Relaxed structures: Fd-3m Ge(100) on I-42d CaGeN2(001)

2 cells of Ge(100) on 1 of CaGeN2(001), with [010] along [010]; the film is strained by −3.9% and −3.9% in the plane and +3.5% along its normal. The learned potential PET-MAD placed the film on the substrate, for up to three pairs of terminations. DFT then relaxed up to 6 Å on each side of the interface, with the rest of the substrate held and the rest of the film rigid, and the same atoms of each slab alone.

The interface (Ca11Ge43H4N22), relaxed in r2SCAN+rVV10:
80
Lattice="5.4352 0 0 0 5.4352 0 0 0 57.6" pbc="T T F"
N 0.778 1.96 7.191
Ca 2.791 2.735 7.576
Ge 0.262 0.447 7.865
N 1.355 4.582 8.576
N 4.088 0.88 8.667
Ca 0.104 2.784 9.512
Ge 2.734 5.411 9.535
N 3.634 4.009 10.355
N 1.813 1.285 10.491
Ca 5.413 0.003 11.316
Ge 2.728 2.687 11.309
N 4.066 1.784 12.231
N 1.351 3.634 12.158
Ca 2.718 0 13.075
Ge 0 2.718 13.075
N 0.928 1.359 13.959
N 4.507 4.076 13.959
Ge 0 0 14.842
Ca 2.718 2.718 14.842
N 4.076 0.928 15.725
N 1.359 4.507 15.725
Ge 2.718 0 16.609
Ca 0 2.718 16.609
N 1.789 1.359 17.492
N 3.646 4.076 17.492
Ca 0 0 18.375
Ge 2.718 2.718 18.375
N 4.076 1.789 19.259
N 1.359 3.646 19.259
Ca 2.718 0 20.142
Ge 0 2.718 20.142
N 4.498 4.065 21.014
N 0.917 1.36 21.058
Ge 5.391 5.429 21.907
Ca 2.668 2.764 21.973
N 3.977 0.922 22.677
N 1.235 4.553 22.953
Ca 5.382 2.619 23.622
Ge 2.695 0.042 23.686
N 3.637 4.067 24.441
N 1.818 1.46 24.543
Ge 2.886 2.69 25.446
Ca 0.072 5.339 25.356
N 4.444 1.826 25.926
Ge 1.639 3.543 27.521
Ge 5.107 2.012 27.626
Ge 0.667 0.046 28.794
Ge 3.344 2.801 29.085
Ge 2.028 1.304 30.402
Ge 4.74 4.221 30.408
Ge 0.655 2.753 31.813
Ge 3.38 0.046 31.912
Ge 4.735 1.4 33.314
Ge 2.018 4.118 33.314
Ge 0.659 0.041 34.779
Ge 3.377 2.759 34.779
Ge 2.018 1.4 36.243
Ge 4.735 4.118 36.243
Ge 3.377 0.041 37.708
Ge 0.659 2.759 37.708
Ge 4.735 1.4 39.173
Ge 2.018 4.118 39.173
Ge 0.659 0.041 40.638
Ge 3.377 2.759 40.638
Ge 2.018 1.4 42.102
Ge 4.735 4.118 42.102
Ge 3.377 0.041 43.567
Ge 0.659 2.759 43.567
Ge 4.735 1.401 45.03
Ge 2.018 4.119 45.03
Ge 0.657 0.04 46.492
Ge 3.375 2.758 46.492
Ge 2.015 1.401 47.947
Ge 4.733 4.119 47.947
Ge 3.396 0.063 49.376
Ge 0.679 2.781 49.376
H 4.244 0.91 50.3
H 1.526 3.628 50.3
H 5.302 1.972 50.365
H 2.584 4.689 50.365

The strained slab of Fd-3m Ge(100) alone (Ge32H4), relaxed in r2SCAN+rVV10:
36
Lattice="5.4352 0 0 0 5.4352 0 0 0 38.4" pbc="T T F"
Ge 4.402 1.069 7.655
Ge 2.706 4.809 8.482
Ge 0.568 0.115 9.342
Ge 3.448 2.67 9.342
Ge 1.969 1.466 10.844
Ge 4.8 4.071 10.844
Ge 3.371 0.037 12.259
Ge 0.654 2.755 12.371
Ge 4.73 1.396 13.77
Ge 2.012 4.114 13.77
Ge 0.653 0.038 15.235
Ge 3.371 2.755 15.235
Ge 2.012 1.396 16.7
Ge 4.73 4.114 16.7
Ge 3.371 0.038 18.164
Ge 0.653 2.755 18.164
Ge 4.73 1.396 19.629
Ge 2.012 4.114 19.629
Ge 0.653 0.038 21.094
Ge 3.371 2.755 21.094
Ge 2.012 1.396 22.558
Ge 4.73 4.114 22.558
Ge 3.371 0.038 24.023
Ge 0.653 2.755 24.023
Ge 4.73 1.397 25.486
Ge 2.013 4.115 25.486
Ge 0.652 0.036 26.948
Ge 3.37 2.754 26.948
Ge 2.01 1.397 28.403
Ge 4.728 4.115 28.403
Ge 3.391 0.059 29.832
Ge 0.673 2.777 29.832
H 4.238 0.907 30.756
H 5.296 1.968 30.821
H 1.521 3.624 30.756
H 2.579 4.686 30.821
